Relaxed structures from a DFT study of a vacancy of S beside a vacancy of S across the layer in free-standing monolayer 1T-ZrS2

They can include metastable forms and reference structures, such as a clean host or a free molecule. Learned potentials proposed many of the starting structures, and made any amorphous part.

A slab (S70Zr36, charge +2, net moment 2 μB), relaxed in r2SCAN+rVV10:
106
Lattice="22.0701 0 0 -11.035 19.1132 0 0 0 19" pbc="T T F"
S 18.249 4.329 7.908
S 12.863 1.097 8.04
S 16.542 1.101 7.999
S 3.717 4.233 8.047
S -1.883 7.425 7.99
S 1.865 7.405 8
S -3.718 10.613 8.039
S -0.008 10.607 7.966
S 3.711 10.602 8.006
S -1.856 13.795 8.002
S 1.848 13.801 7.969
S 5.552 13.789 8.014
S -3.691 16.994 8.048
S 0.001 17.008 8.002
S 3.688 17.002 7.974
S 7.396 16.981 8.018
S 9.196 1.097 8.064
S 20.363 1.073 8.082
S 0.053 4.125 8.071
S 7.335 4.239 8.141
S 11.011 4.271 8.112
S 14.677 4.281 8.085
S 5.554 7.42 8.07
S 9.192 7.433 8.146
S 12.85 7.451 8.138
S 16.504 7.451 8.085
S 7.387 10.606 8.076
S 14.68 10.632 8.119
S -5.552 13.788 8.072
S 9.228 13.784 8.087
S 11.066 16.962 8.067
S 5.454 1.016 8.186
S 11.036 10.63 8.154
S 12.869 13.831 8.159
S -7.354 17.064 8.195
Zr 19.978 3.332 9.203
Zr 18.331 0.012 9.392
Zr -0.041 6.417 9.374
Zr -1.837 9.576 9.424
Zr 1.834 9.575 9.397
Zr 0.013 12.744 9.409
Zr 3.676 12.744 9.419
Zr -1.808 15.91 9.436
Zr 1.844 15.916 9.413
Zr 5.499 15.923 9.412
Zr 3.662 19.103 9.429
Zr 12.839 3.199 9.531
Zr 16.443 3.197 9.52
Zr 1.982 3.428 9.491
Zr 3.738 6.473 9.49
Zr 18.327 6.461 9.515
Zr 5.536 9.583 9.5
Zr 16.524 9.581 9.534
Zr -3.653 12.717 9.478
Zr 7.343 12.714 9.509
Zr -5.456 15.838 9.488
Zr 9.137 15.826 9.513
Zr 10.896 18.869 9.506
Zr -3.57 19.105 9.479
Zr 0.034 19.104 9.476
Zr 5.578 3.175 9.609
Zr 9.212 3.201 9.576
Zr 7.376 6.375 9.589
Zr 11.03 6.384 9.592
Zr 14.682 6.39 9.568
Zr 9.2 9.554 9.588
Zr 12.86 9.554 9.598
Zr 11.041 12.725 9.607
Zr 14.709 12.721 9.587
Zr -9.155 15.881 9.632
Zr -7.106 18.969 9.801
S 18.456 2.168 10.814
S -1.84 5.236 10.807
S 0.007 8.466 10.848
S 3.546 2.114 10.918
S 14.717 2.09 10.944
S 1.808 5.336 10.929
S -3.643 8.508 10.941
S 3.646 8.511 10.923
S -1.804 11.668 10.886
S 1.838 11.669 10.852
S 5.486 11.695 10.926
S 0.025 14.85 10.869
S -3.631 14.852 10.922
S 3.683 14.868 10.858
S 7.323 14.883 10.939
S -1.806 18.021 10.918
S 1.864 18.029 10.888
S 5.542 18.062 10.861
S 9.157 18.068 10.948
S -9.249 18.177 10.93
S 7.365 2.084 11.006
S 11.045 2.088 10.965
S 5.48 5.318 10.984
S 9.185 5.298 11.028
S 12.874 5.292 11.004
S 16.564 5.305 10.954
S 7.323 8.509 10.993
S 11.026 8.498 11.042
S 14.73 8.502 11.007
S -5.477 11.688 10.971
S 9.164 11.698 11.002
S 12.881 11.692 11.041
S -7.313 14.879 11.02
S 11.009 14.895 11.005
S -5.374 17.973 11.092

A slab (S70Zr36, charge +2), relaxed in r2SCAN+rVV10:
106
Lattice="22.0701 0 0 -11.035 19.1132 0 0 0 19" pbc="T T F"
S 18.272 4.317 7.91
S 20.332 1.045 8.037
S 12.864 1.089 8.04
S 16.543 1.099 8.006
S 0.068 4.167 8.042
S -1.876 7.423 8.008
S 1.871 7.401 8.012
S -3.707 10.612 8.041
S -0.004 10.607 7.98
S 3.708 10.598 8.012
S -1.854 13.798 8.007
S 1.846 13.8 7.978
S 5.551 13.788 8.011
S -0.003 17.005 8.007
S 3.686 16.998 7.978
S 7.4 16.977 8.01
S 9.185 1.093 8.071
S 3.706 4.205 8.068
S 7.332 4.24 8.141
S 11.017 4.268 8.113
S 14.689 4.272 8.08
S 5.541 7.41 8.079
S 9.192 7.43 8.14
S 12.854 7.445 8.13
S 16.52 7.442 8.081
S 7.383 10.604 8.081
S 11.036 10.624 8.139
S 14.688 10.623 8.112
S -5.55 13.798 8.07
S 9.227 13.795 8.078
S 12.868 13.829 8.138
S -3.694 16.999 8.052
S 11.085 16.987 8.064
S 5.428 1.016 8.197
S -7.361 17.091 8.196
Zr 20.036 3.298 9.173
Zr 18.355 0.008 9.386
Zr -0.026 6.399 9.388
Zr -1.828 9.568 9.438
Zr 1.832 9.57 9.414
Zr 0.01 12.743 9.42
Zr 3.676 12.743 9.422
Zr -1.818 15.916 9.445
Zr 1.844 15.917 9.419
Zr 5.503 15.928 9.413
Zr 3.673 19.098 9.435
Zr 12.846 3.193 9.523
Zr 16.473 3.19 9.512
Zr 1.949 3.371 9.504
Zr 3.722 6.447 9.503
Zr 18.347 6.437 9.514
Zr 5.529 9.575 9.5
Zr 16.532 9.578 9.525
Zr -3.657 12.722 9.474
Zr 7.346 12.723 9.501
Zr -5.474 15.862 9.487
Zr 9.153 15.852 9.501
Zr 10.927 18.926 9.498
Zr -3.6 19.109 9.487
Zr 0.028 19.105 9.475
Zr 5.556 3.178 9.617
Zr 9.201 3.201 9.565
Zr 7.372 6.371 9.587
Zr 11.031 6.381 9.581
Zr 14.692 6.383 9.555
Zr 9.199 9.556 9.578
Zr 12.864 9.556 9.58
Zr 11.043 12.729 9.586
Zr 14.703 12.731 9.563
Zr -9.169 15.899 9.613
Zr -7.162 19.002 9.828
S 18.48 2.17 10.804
S -1.835 5.208 10.805
S 14.724 2.092 10.929
S 1.79 5.31 10.938
S 16.568 5.3 10.948
S -3.646 8.501 10.931
S 0.007 8.47 10.862
S 3.648 8.504 10.924
S -1.813 11.675 10.888
S 1.839 11.674 10.861
S 5.492 11.695 10.92
S -3.645 14.857 10.919
S 0.02 14.854 10.87
S 3.683 14.869 10.86
S 7.334 14.889 10.923
S -1.815 18.027 10.919
S 1.857 18.031 10.887
S 5.542 18.058 10.86
S 9.169 18.094 10.935
S 3.581 2.142 10.966
S 7.368 2.086 10.995
S 11.046 2.096 10.959
S 5.476 5.322 10.992
S 9.189 5.301 11.022
S 12.877 5.293 10.992
S 7.324 8.511 10.989
S 11.029 8.499 11.022
S 14.728 8.5 10.993
S -5.488 11.686 10.958
S 9.166 11.701 10.989
S 12.879 11.692 11.021
S -7.319 14.875 10.993
S 11.004 14.897 10.99
S -9.262 18.129 10.96
S -5.398 17.982 11.09

A slab (S70Zr36), relaxed in r2SCAN+rVV10:
106
Lattice="22.0701 0 0 -11.035 19.1132 0 0 0 19" pbc="T T F"
S 18.267 4.32 7.948
S 9.212 1.098 8.029
S 12.87 1.091 8.039
S 16.553 1.091 8.024
S 3.789 4.336 7.993
S -1.862 7.416 8.028
S 1.852 7.435 8.038
S 5.58 7.454 8.034
S -3.705 10.607 8.039
S -0.002 10.614 7.997
S 3.702 10.614 8.018
S 7.391 10.598 8.042
S 9.209 13.739 8.03
S -5.541 13.772 8.029
S -1.847 13.792 8.011
S 1.844 13.8 7.992
S 5.533 13.785 8.016
S 11.012 16.844 7.983
S -3.674 16.988 8.022
S 0.006 17.002 8.01
S 3.681 16.994 7.995
S 7.36 16.975 8.033
S 5.476 1.025 8.124
S 7.363 4.257 8.088
S 11.03 4.261 8.079
S 14.692 4.268 8.085
S 9.211 7.428 8.098
S 12.87 7.435 8.099
S 16.526 7.44 8.086
S 11.046 10.608 8.096
S 14.699 10.617 8.078
S 12.87 13.792 8.083
S -7.343 17.047 8.122
S 20.394 1.076 8.181
S 0.076 4.091 8.194
Zr 19.95 3.345 9.293
Zr 1.853 9.598 9.448
Zr 0.018 12.748 9.445
Zr -5.454 15.818 9.447
Zr -1.809 15.91 9.441
Zr 1.844 15.909 9.443
Zr 5.488 15.895 9.445
Zr 7.485 0 9.45
Zr 5.619 3.209 9.542
Zr 9.224 3.209 9.549
Zr 12.837 3.196 9.528
Zr 16.424 3.185 9.55
Zr 2.099 3.63 9.509
Zr -0.029 6.47 9.466
Zr 3.781 6.549 9.502
Zr -1.832 9.592 9.451
Zr 5.544 9.602 9.502
Zr 9.194 9.557 9.542
Zr 16.525 9.582 9.527
Zr -3.65 12.716 9.474
Zr 3.681 12.741 9.459
Zr 7.331 12.697 9.499
Zr 14.707 12.707 9.549
Zr 9.094 15.75 9.498
Zr 12.904 15.829 9.533
Zr 10.776 18.667 9.491
Zr 0.038 19.102 9.473
Zr 3.651 19.089 9.452
Zr 7.255 19.089 9.459
Zr 7.387 6.403 9.555
Zr 11.031 6.389 9.558
Zr 14.684 6.388 9.559
Zr -3.742 6.48 9.553
Zr 12.856 9.551 9.555
Zr 11.022 12.7 9.552
Zr -7.075 18.953 9.706
S 3.515 2.109 10.819
S -9.271 18.206 10.806
S 18.434 2.16 10.876
S -1.852 5.251 10.877
S 0.005 8.505 10.916
S -1.825 11.681 10.922
S 1.828 11.69 10.904
S -3.651 14.858 10.915
S 0.005 14.863 10.901
S 3.664 14.87 10.903
S -1.818 18.03 10.916
S 1.845 18.037 10.922
S 5.512 18.041 10.913
S 7.357 2.094 10.977
S 11.039 2.094 10.962
S 14.698 2.087 10.971
S 5.515 5.323 10.967
S 9.194 5.304 11.006
S 12.869 5.296 10.991
S 16.549 5.31 10.978
S 1.862 5.453 11.016
S -3.655 8.526 10.971
S 7.342 8.513 10.985
S 11.031 8.498 11.009
S 14.722 8.506 10.99
S 3.666 8.559 10.97
S -5.491 11.691 10.961
S 5.484 11.7 10.958
S 9.173 11.684 10.982
S 12.876 11.685 11.004
S 7.295 14.844 10.967
S -7.334 14.882 10.972
S 11.023 14.863 10.962
S 9.086 17.962 11.007
S -5.392 17.978 11.052

A slab (S70Zr36), relaxed in r2SCAN+rVV10:
106
Lattice="22.0701 0 0 -11.035 19.1132 0 0 0 19" pbc="T T F"
S 18.286 4.309 7.926
S 9.194 1.085 8.048
S 12.868 1.085 8.047
S 16.546 1.093 8.018
S 3.695 4.211 8.04
S -1.868 7.423 8.019
S 1.853 7.414 8.036
S -3.7 10.613 8.047
S -0.004 10.609 8.001
S 3.694 10.606 8.033
S -5.537 13.796 8.047
S -1.845 13.797 8.026
S 1.845 13.801 8.002
S 5.536 13.797 8.032
S -3.681 16.992 8.043
S 0.003 17 8.026
S 3.684 16.999 8
S 7.38 16.989 8.034
S 11.076 16.997 8.038
S 20.312 1.057 8.067
S 0.048 4.18 8.07
S 7.338 4.247 8.102
S 11.021 4.262 8.077
S 14.69 4.268 8.073
S 5.525 7.417 8.056
S 9.186 7.433 8.105
S 12.858 7.443 8.09
S 16.524 7.444 8.073
S 7.369 10.611 8.058
S 11.03 10.627 8.104
S 14.694 10.624 8.076
S 9.213 13.806 8.053
S 12.866 13.823 8.1
S 5.447 1.012 8.155
S -7.348 17.078 8.154
Zr 20.032 3.3 9.227
Zr 18.35 0.014 9.439
Zr -0.032 6.401 9.44
Zr 1.832 9.566 9.447
Zr 5.506 15.93 9.445
Zr 9.201 3.199 9.54
Zr 12.844 3.194 9.517
Zr 16.464 3.191 9.52
Zr 1.954 3.382 9.501
Zr 3.723 6.448 9.502
Zr 11.028 6.382 9.546
Zr 14.689 6.386 9.538
Zr 18.344 6.446 9.52
Zr -1.83 9.568 9.461
Zr 5.529 9.578 9.501
Zr 9.198 9.556 9.545
Zr 12.862 9.559 9.544
Zr 16.53 9.58 9.516
Zr -3.656 12.721 9.483
Zr 0.012 12.741 9.455
Zr 3.676 12.744 9.455
Zr 7.345 12.723 9.5
Zr 14.705 12.732 9.538
Zr -5.469 15.854 9.479
Zr -1.815 15.914 9.462
Zr 1.846 15.918 9.455
Zr 9.152 15.852 9.499
Zr 10.921 18.92 9.499
Zr -3.59 19.109 9.48
Zr 0.031 19.106 9.484
Zr 3.674 19.101 9.461
Zr 5.56 3.173 9.562
Zr 7.368 6.37 9.555
Zr 11.042 12.734 9.553
Zr -9.164 15.899 9.56
Zr -7.158 19 9.773
S 18.462 2.175 10.846
S -1.848 5.223 10.846
S 3.597 2.13 10.933
S 0.008 8.477 10.9
S 3.661 8.494 10.948
S -1.82 11.676 10.923
S 1.844 11.673 10.896
S 5.506 11.689 10.943
S -3.65 14.857 10.927
S 0.017 14.857 10.91
S 3.689 14.867 10.895
S 7.35 14.883 10.945
S -1.815 18.032 10.928
S 1.853 18.038 10.923
S -9.243 18.119 10.93
S 5.537 18.054 10.899
S 7.364 2.094 10.983
S 11.042 2.102 10.953
S 14.716 2.103 10.953
S 1.799 5.304 10.963
S 5.495 5.311 10.967
S 9.19 5.301 11
S 12.871 5.301 10.974
S 16.555 5.308 10.957
S -3.658 8.505 10.953
S 7.338 8.503 10.969
S 11.03 8.499 10.999
S 14.72 8.503 10.974
S -5.495 11.687 10.952
S 9.18 11.694 10.968
S 12.878 11.691 10.998
S -7.328 14.877 10.981
S 11.022 14.886 10.964
S 9.181 18.089 10.96
S -5.412 17.991 11.074

A slab (S70Zr36, net moment 4 μB), relaxed in r2SCAN+rVV10:
106
Lattice="22.0701 0 0 -11.035 19.1132 0 0 0 19" pbc="T T F"
S 18.258 4.325 7.917
S 12.866 1.091 8.033
S 16.537 1.096 8.002
S -1.875 7.43 8.006
S 1.859 7.412 8.015
S -3.706 10.611 8.034
S -0.006 10.61 7.998
S 3.701 10.605 8.017
S -1.846 13.794 8.011
S 1.844 13.801 7.994
S 5.539 13.79 8.014
S -3.679 16.991 8.049
S 0.005 17.001 8.01
S 3.682 16.999 7.994
S 7.384 16.983 8.009
S 11.061 16.965 8.044
S 9.196 1.089 8.053
S 20.357 1.081 8.087
S 0.048 4.13 8.09
S 3.712 4.238 8.05
S 7.335 4.24 8.119
S 11.013 4.264 8.087
S 14.682 4.276 8.064
S 5.545 7.422 8.063
S 9.187 7.429 8.108
S 12.852 7.446 8.103
S 16.513 7.446 8.064
S 7.378 10.605 8.06
S 11.034 10.627 8.106
S 14.689 10.628 8.086
S -5.54 13.791 8.052
S 9.219 13.785 8.058
S 12.871 13.826 8.114
S 5.463 1.023 8.165
S -7.347 17.058 8.161
Zr 19.978 3.332 9.232
Zr 18.329 0.007 9.406
Zr -0.037 6.421 9.413
Zr -1.838 9.577 9.449
Zr 1.838 9.574 9.435
Zr 0.014 12.744 9.443
Zr 3.677 12.743 9.447
Zr 1.845 15.915 9.442
Zr 5.502 15.92 9.43
Zr 3.661 19.102 9.445
Zr 12.838 3.197 9.518
Zr 16.441 3.197 9.516
Zr 1.982 3.433 9.503
Zr 14.68 6.391 9.545
Zr 3.737 6.475 9.504
Zr 18.326 6.463 9.517
Zr 5.533 9.584 9.502
Zr 16.525 9.583 9.518
Zr -3.652 12.717 9.482
Zr 7.341 12.716 9.499
Zr -5.453 15.837 9.483
Zr 9.136 15.825 9.497
Zr -1.807 15.909 9.455
Zr 10.893 18.866 9.497
Zr -3.568 19.103 9.484
Zr 0.035 19.103 9.482
Zr 5.58 3.18 9.596
Zr 9.213 3.198 9.556
Zr 7.371 6.38 9.57
Zr 11.028 6.384 9.559
Zr 9.197 9.557 9.553
Zr 12.86 9.556 9.557
Zr 11.035 12.725 9.565
Zr 14.711 12.722 9.552
Zr -9.16 15.878 9.589
Zr -7.106 18.968 9.768
S 18.444 2.165 10.836
S -1.85 5.242 10.84
S 3.552 2.106 10.915
S 14.712 2.098 10.947
S -3.657 8.509 10.949
S 0.002 8.474 10.887
S 3.654 8.515 10.943
S -1.815 11.672 10.914
S 1.839 11.673 10.895
S 5.495 11.695 10.941
S -3.64 14.854 10.936
S 0.022 14.854 10.897
S 3.686 14.872 10.892
S 7.328 14.878 10.938
S -1.809 18.024 10.936
S 1.86 18.036 10.912
S 5.538 18.06 10.882
S -9.245 18.169 10.912
S 7.372 2.09 10.999
S 11.043 2.096 10.967
S 1.813 5.333 10.957
S 5.49 5.317 10.992
S 9.192 5.301 11.006
S 12.869 5.299 10.99
S 16.552 5.309 10.951
S 7.334 8.51 10.986
S 11.029 8.499 11.006
S 14.719 8.506 10.989
S -5.49 11.689 10.966
S 9.173 11.695 10.983
S 12.879 11.69 11.003
S -7.322 14.87 10.995
S 11.014 14.887 10.986
S 9.162 18.062 10.951
S -5.386 17.975 11.083

A slab (S70Zr36, charge +1, net moment 3 μB), relaxed in r2SCAN+rVV10:
106
Lattice="22.0701 0 0 -11.035 19.1132 0 0 0 19" pbc="T T F"
S 18.257 4.326 7.915
S 12.866 1.093 8.04
S 16.542 1.096 8.001
S 3.716 4.238 8.05
S -1.873 7.426 8.002
S 1.861 7.411 8.014
S -3.709 10.61 8.04
S -0.003 10.607 7.988
S 3.704 10.604 8.016
S -1.848 13.794 8.01
S 1.848 13.799 7.984
S 5.543 13.789 8.016
S -3.681 16.992 8.047
S 0.005 17.002 8.01
S 3.686 16.998 7.988
S 7.387 16.982 8.013
S 11.062 16.962 8.048
S 9.196 1.09 8.055
S 20.36 1.079 8.089
S 0.049 4.128 8.089
S 7.336 4.239 8.128
S 11.013 4.265 8.095
S 14.682 4.276 8.076
S 5.55 7.42 8.063
S 9.19 7.428 8.122
S 12.854 7.445 8.114
S 16.512 7.446 8.076
S 7.382 10.604 8.062
S 11.037 10.625 8.122
S 14.688 10.629 8.095
S -5.541 13.79 8.055
S 9.223 13.783 8.062
S 12.872 13.826 8.127
S 5.462 1.021 8.173
S -7.348 17.059 8.172
Zr 19.979 3.331 9.222
Zr 18.334 0.006 9.403
Zr -0.034 6.417 9.405
Zr -1.833 9.576 9.438
Zr 1.84 9.573 9.427
Zr 0.016 12.744 9.432
Zr 3.679 12.742 9.44
Zr -1.808 15.911 9.447
Zr 1.847 15.914 9.432
Zr 5.504 15.92 9.426
Zr 3.664 19.099 9.437
Zr 12.838 3.197 9.522
Zr 16.444 3.193 9.519
Zr 1.983 3.435 9.5
Zr 3.739 6.477 9.501
Zr 18.331 6.461 9.52
Zr 5.533 9.585 9.5
Zr 16.524 9.582 9.522
Zr -3.651 12.718 9.478
Zr 7.34 12.715 9.5
Zr -5.458 15.839 9.48
Zr 9.134 15.823 9.5
Zr 10.891 18.863 9.499
Zr -3.571 19.107 9.481
Zr 0.035 19.102 9.478
Zr 5.575 3.181 9.599
Zr 9.209 3.201 9.563
Zr 7.369 6.38 9.575
Zr 11.027 6.386 9.568
Zr 14.682 6.389 9.554
Zr 9.194 9.558 9.561
Zr 12.857 9.556 9.569
Zr 11.033 12.727 9.573
Zr 14.707 12.723 9.563
Zr -9.163 15.882 9.597
Zr -7.107 18.969 9.778
S 18.446 2.166 10.828
S -1.849 5.241 10.829
S 3.549 2.108 10.913
S 14.712 2.096 10.945
S -3.656 8.51 10.946
S 0.001 8.474 10.873
S 3.65 8.517 10.939
S -1.815 11.671 10.905
S 1.836 11.674 10.879
S 5.491 11.696 10.939
S -3.639 14.854 10.924
S 0.02 14.855 10.886
S 3.683 14.872 10.879
S 7.324 14.88 10.938
S -1.809 18.024 10.924
S 1.86 18.036 10.905
S 5.537 18.061 10.873
S -9.246 18.17 10.913
S 7.367 2.091 11
S 11.042 2.094 10.961
S 1.811 5.337 10.953
S 5.487 5.319 10.989
S 9.187 5.302 11.013
S 12.869 5.297 10.99
S 16.554 5.308 10.953
S 7.33 8.511 10.985
S 11.025 8.501 11.016
S 14.721 8.506 10.99
S -5.488 11.689 10.96
S 9.169 11.696 10.984
S 12.876 11.693 11.012
S -7.323 14.874 10.999
S 11.012 14.889 10.987
S 9.159 18.062 10.951
S -5.385 17.975 11.085

A slab (S70Zr36, charge +1, net moment 1 μB), relaxed in r2SCAN+rVV10:
106
Lattice="22.0701 0 0 -11.035 19.1132 0 0 0 19" pbc="T T F"
S 18.257 4.324 7.913
S 12.867 1.092 8.04
S 16.543 1.095 8.001
S 3.716 4.238 8.046
S -1.874 7.425 7.998
S 1.862 7.411 8.013
S -3.709 10.611 8.039
S -0.003 10.608 7.986
S 3.705 10.604 8.016
S -1.847 13.794 8.011
S 1.848 13.799 7.983
S 5.544 13.79 8.018
S -3.681 16.99 8.048
S 0.005 17.001 8.012
S 3.687 16.998 7.988
S 7.388 16.981 8.019
S 9.198 1.09 8.053
S 20.357 1.076 8.086
S 0.05 4.13 8.084
S 7.337 4.239 8.126
S 11.015 4.264 8.095
S 14.682 4.275 8.076
S 5.547 7.421 8.059
S 9.191 7.429 8.122
S 12.854 7.445 8.112
S 16.512 7.446 8.076
S 7.383 10.605 8.066
S 11.036 10.627 8.124
S 14.688 10.629 8.096
S -5.541 13.789 8.055
S 9.222 13.786 8.063
S 12.871 13.826 8.129
S 11.061 16.963 8.051
S 5.463 1.017 8.169
S -7.347 17.058 8.172
Zr 19.98 3.331 9.219
Zr 18.331 0.008 9.405
Zr -0.037 6.421 9.4
Zr -1.835 9.578 9.437
Zr 1.838 9.574 9.423
Zr 0.016 12.744 9.433
Zr 3.677 12.743 9.439
Zr -1.808 15.91 9.448
Zr 1.846 15.914 9.434
Zr 5.501 15.921 9.427
Zr 3.662 19.1 9.439
Zr 12.839 3.197 9.523
Zr 16.443 3.194 9.52
Zr 1.983 3.437 9.496
Zr 3.74 6.477 9.499
Zr 18.33 6.462 9.518
Zr 5.534 9.585 9.5
Zr 16.525 9.582 9.523
Zr -3.651 12.717 9.479
Zr 7.34 12.714 9.502
Zr -5.456 15.836 9.482
Zr 9.136 15.821 9.504
Zr 10.888 18.864 9.501
Zr -3.568 19.106 9.48
Zr 0.036 19.102 9.479
Zr 5.576 3.177 9.592
Zr 9.21 3.2 9.562
Zr 7.373 6.378 9.574
Zr 11.029 6.384 9.568
Zr 14.682 6.389 9.553
Zr 9.198 9.556 9.563
Zr 12.86 9.555 9.57
Zr 11.037 12.725 9.578
Zr 14.708 12.722 9.564
Zr -9.159 15.881 9.597
Zr -7.104 18.968 9.777
S 18.449 2.169 10.828
S -1.847 5.239 10.825
S 3.551 2.108 10.908
S 14.712 2.096 10.946
S -3.654 8.51 10.945
S 0.002 8.472 10.872
S 3.65 8.514 10.936
S -1.814 11.67 10.907
S 1.838 11.672 10.878
S 5.493 11.694 10.941
S -3.639 14.853 10.926
S 0.02 14.854 10.888
S 3.683 14.87 10.88
S 7.325 14.879 10.939
S -1.809 18.024 10.925
S 1.86 18.035 10.908
S 5.538 18.061 10.875
S -9.245 18.171 10.91
S 7.366 2.09 10.998
S 11.042 2.094 10.961
S 1.811 5.334 10.95
S 5.487 5.315 10.982
S 9.187 5.301 11.015
S 12.869 5.297 10.99
S 16.556 5.308 10.955
S 7.331 8.509 10.983
S 11.027 8.499 11.017
S 14.722 8.505 10.991
S -5.487 11.688 10.962
S 9.17 11.695 10.985
S 12.878 11.692 11.017
S -7.322 14.875 11.001
S 11.015 14.889 10.988
S 9.159 18.064 10.956
S -5.383 17.975 11.087

A slab (S70Zr36, charge +2, net moment 2 μB), relaxed in HSE06:
106
Lattice="22.0655 0 0 -11.0328 19.1093 0 0 0 19" pbc="T T F"
S 18.242 4.33 7.921
S 12.861 1.097 8.046
S 16.537 1.102 8.006
S -1.881 7.421 8.004
S 1.863 7.403 8.017
S -3.715 10.608 8.047
S -0.008 10.602 7.98
S 3.708 10.597 8.015
S -1.852 13.788 8.008
S 1.847 13.796 7.978
S 5.549 13.784 8.017
S 0.004 17.003 8.008
S 3.686 16.999 7.981
S 7.392 16.979 8.021
S 9.195 1.096 8.068
S 20.358 1.08 8.097
S 0.05 4.119 8.098
S 3.718 4.236 8.057
S 7.333 4.239 8.149
S 11.009 4.268 8.115
S 14.671 4.28 8.092
S 5.551 7.417 8.079
S 12.847 7.446 8.14
S 16.5 7.448 8.092
S 7.384 10.601 8.081
S 14.679 10.627 8.118
S -5.547 13.782 8.071
S 9.224 13.779 8.084
S -3.686 16.99 8.051
S 11.059 16.953 8.059
S 5.46 1.015 8.188
S 9.188 7.428 8.151
S 11.033 10.625 8.152
S 12.866 13.824 8.152
S -7.344 17.056 8.19
Zr 19.962 3.336 9.217
Zr 18.327 0.013 9.392
Zr -0.041 6.414 9.389
Zr -1.837 9.572 9.429
Zr 1.833 9.572 9.404
Zr 0.014 12.74 9.415
Zr 3.675 12.741 9.417
Zr -1.807 15.905 9.43
Zr 1.845 15.911 9.415
Zr 5.498 15.92 9.406
Zr 3.662 19.099 9.431
Zr 12.833 3.197 9.531
Zr 16.431 3.196 9.519
Zr 1.989 3.436 9.498
Zr 3.74 6.475 9.498
Zr 18.318 6.465 9.518
Zr 5.535 9.581 9.499
Zr 16.519 9.581 9.533
Zr -3.65 12.711 9.475
Zr 7.341 12.709 9.503
Zr -5.45 15.828 9.484
Zr 9.134 15.817 9.505
Zr 10.888 18.852 9.496
Zr -3.561 19.1 9.482
Zr 0.038 19.099 9.473
Zr 5.579 3.171 9.608
Zr 9.21 3.199 9.571
Zr 7.375 6.372 9.594
Zr 11.028 6.382 9.587
Zr 14.678 6.388 9.569
Zr 9.2 9.551 9.583
Zr 12.858 9.551 9.588
Zr 11.04 12.72 9.596
Zr 14.706 12.719 9.576
Zr -9.152 15.877 9.612
Zr -7.093 18.958 9.788
S 18.443 2.166 10.812
S -1.847 5.239 10.81
S 0.007 8.466 10.849
S 1.84 11.668 10.848
S 3.685 14.865 10.849
S 3.546 2.104 10.904
S 14.711 2.088 10.939
S 1.812 5.338 10.934
S 16.556 5.304 10.95
S -3.646 8.509 10.938
S 3.648 8.511 10.92
S -1.806 11.666 10.882
S 5.487 11.693 10.916
S -3.63 14.848 10.91
S 0.024 14.848 10.862
S 7.323 14.877 10.925
S -1.803 18.014 10.909
S 1.863 18.024 10.883
S 5.542 18.055 10.852
S 9.155 18.057 10.937
S -9.245 18.175 10.902
S 7.366 2.081 10.999
S 11.043 2.085 10.956
S 5.481 5.314 10.98
S 9.185 5.295 11.02
S 12.868 5.291 10.996
S 7.323 8.508 10.984
S 11.024 8.496 11.028
S 14.723 8.503 10.996
S -5.478 11.687 10.959
S 9.164 11.696 10.986
S 12.878 11.69 11.023
S -7.313 14.875 11.001
S 11.01 14.89 10.984
S -5.37 17.964 11.079

A slab (S70Zr36, charge +2), relaxed in HSE06:
106
Lattice="22.0655 0 0 -11.0328 19.1093 0 0 0 19" pbc="T T F"
S 18.285 4.305 7.933
S 20.317 1.044 8.039
S 16.544 1.097 8.02
S 0.06 4.176 8.035
S -1.873 7.42 8.016
S 1.87 7.398 8.018
S -0.005 10.604 7.991
S 3.706 10.595 8.021
S -1.855 13.796 8.015
S 1.845 13.798 7.987
S 5.55 13.788 8.023
S -0.003 17.002 8.015
S 3.687 16.996 7.993
S 7.4 16.977 8.022
S 9.18 1.092 8.076
S 12.863 1.09 8.052
S 3.684 4.191 8.078
S 7.331 4.24 8.144
S 11.016 4.266 8.122
S 14.692 4.27 8.093
S 5.535 7.405 8.085
S 9.19 7.429 8.148
S 12.855 7.441 8.141
S 16.519 7.435 8.093
S -3.707 10.61 8.052
S 7.38 10.603 8.091
S 11.034 10.623 8.15
S 14.685 10.622 8.122
S -5.55 13.799 8.077
S 9.228 13.799 8.089
S 12.865 13.827 8.147
S -3.699 16.997 8.057
S 11.084 17.008 8.082
S 5.424 1.021 8.19
S -7.368 17.085 8.193
Zr 20.053 3.285 9.196
Zr 18.366 0.01 9.397
Zr -0.02 6.384 9.39
Zr -1.828 9.562 9.439
Zr 1.831 9.563 9.417
Zr 0.009 12.742 9.421
Zr 3.675 12.741 9.423
Zr -1.822 15.915 9.442
Zr 1.842 15.916 9.421
Zr 5.506 15.927 9.42
Zr 3.677 19.096 9.44
Zr 7.425 -0.002 9.486
Zr 12.845 3.191 9.527
Zr 16.477 3.187 9.515
Zr 1.921 3.323 9.496
Zr 3.714 6.434 9.5
Zr 18.35 6.431 9.513
Zr 5.526 9.571 9.5
Zr 16.53 9.574 9.526
Zr -3.659 12.721 9.476
Zr 7.346 12.724 9.503
Zr -5.48 15.865 9.489
Zr 9.158 15.86 9.502
Zr 10.954 18.969 9.501
Zr 0.026 19.102 9.476
Zr 5.54 3.176 9.605
Zr 9.195 3.198 9.562
Zr 7.367 6.368 9.581
Zr 11.03 6.378 9.582
Zr 14.693 6.38 9.562
Zr 9.197 9.554 9.58
Zr 12.863 9.553 9.582
Zr 11.041 12.731 9.586
Zr 14.7 12.732 9.564
Zr -9.173 15.909 9.61
Zr -7.184 19.012 9.804
S 18.48 2.165 10.809
S -1.826 5.209 10.806
S 14.725 2.093 10.926
S 1.788 5.283 10.916
S 16.571 5.297 10.944
S -3.644 8.495 10.925
S 0.007 8.466 10.853
S 3.644 8.495 10.913
S -1.814 11.672 10.88
S 1.838 11.671 10.853
S 5.491 11.692 10.912
S -3.649 14.86 10.91
S 0.017 14.853 10.862
S 3.682 14.866 10.854
S 7.338 14.89 10.916
S -1.822 18.024 10.909
S 1.856 18.028 10.881
S 5.542 18.055 10.857
S 9.19 18.104 10.921
S 3.59 2.143 10.962
S 7.361 2.088 10.982
S 11.041 2.094 10.95
S 5.473 5.318 10.979
S 9.184 5.298 11.01
S 12.874 5.291 10.988
S 7.322 8.506 10.979
S 11.027 8.497 11.016
S 14.727 8.499 10.988
S -5.487 11.685 10.951
S 9.166 11.699 10.981
S 12.877 11.691 11.012
S -7.321 14.875 10.985
S 11.003 14.896 10.983
S -9.254 18.115 10.964
S -5.416 17.991 11.067
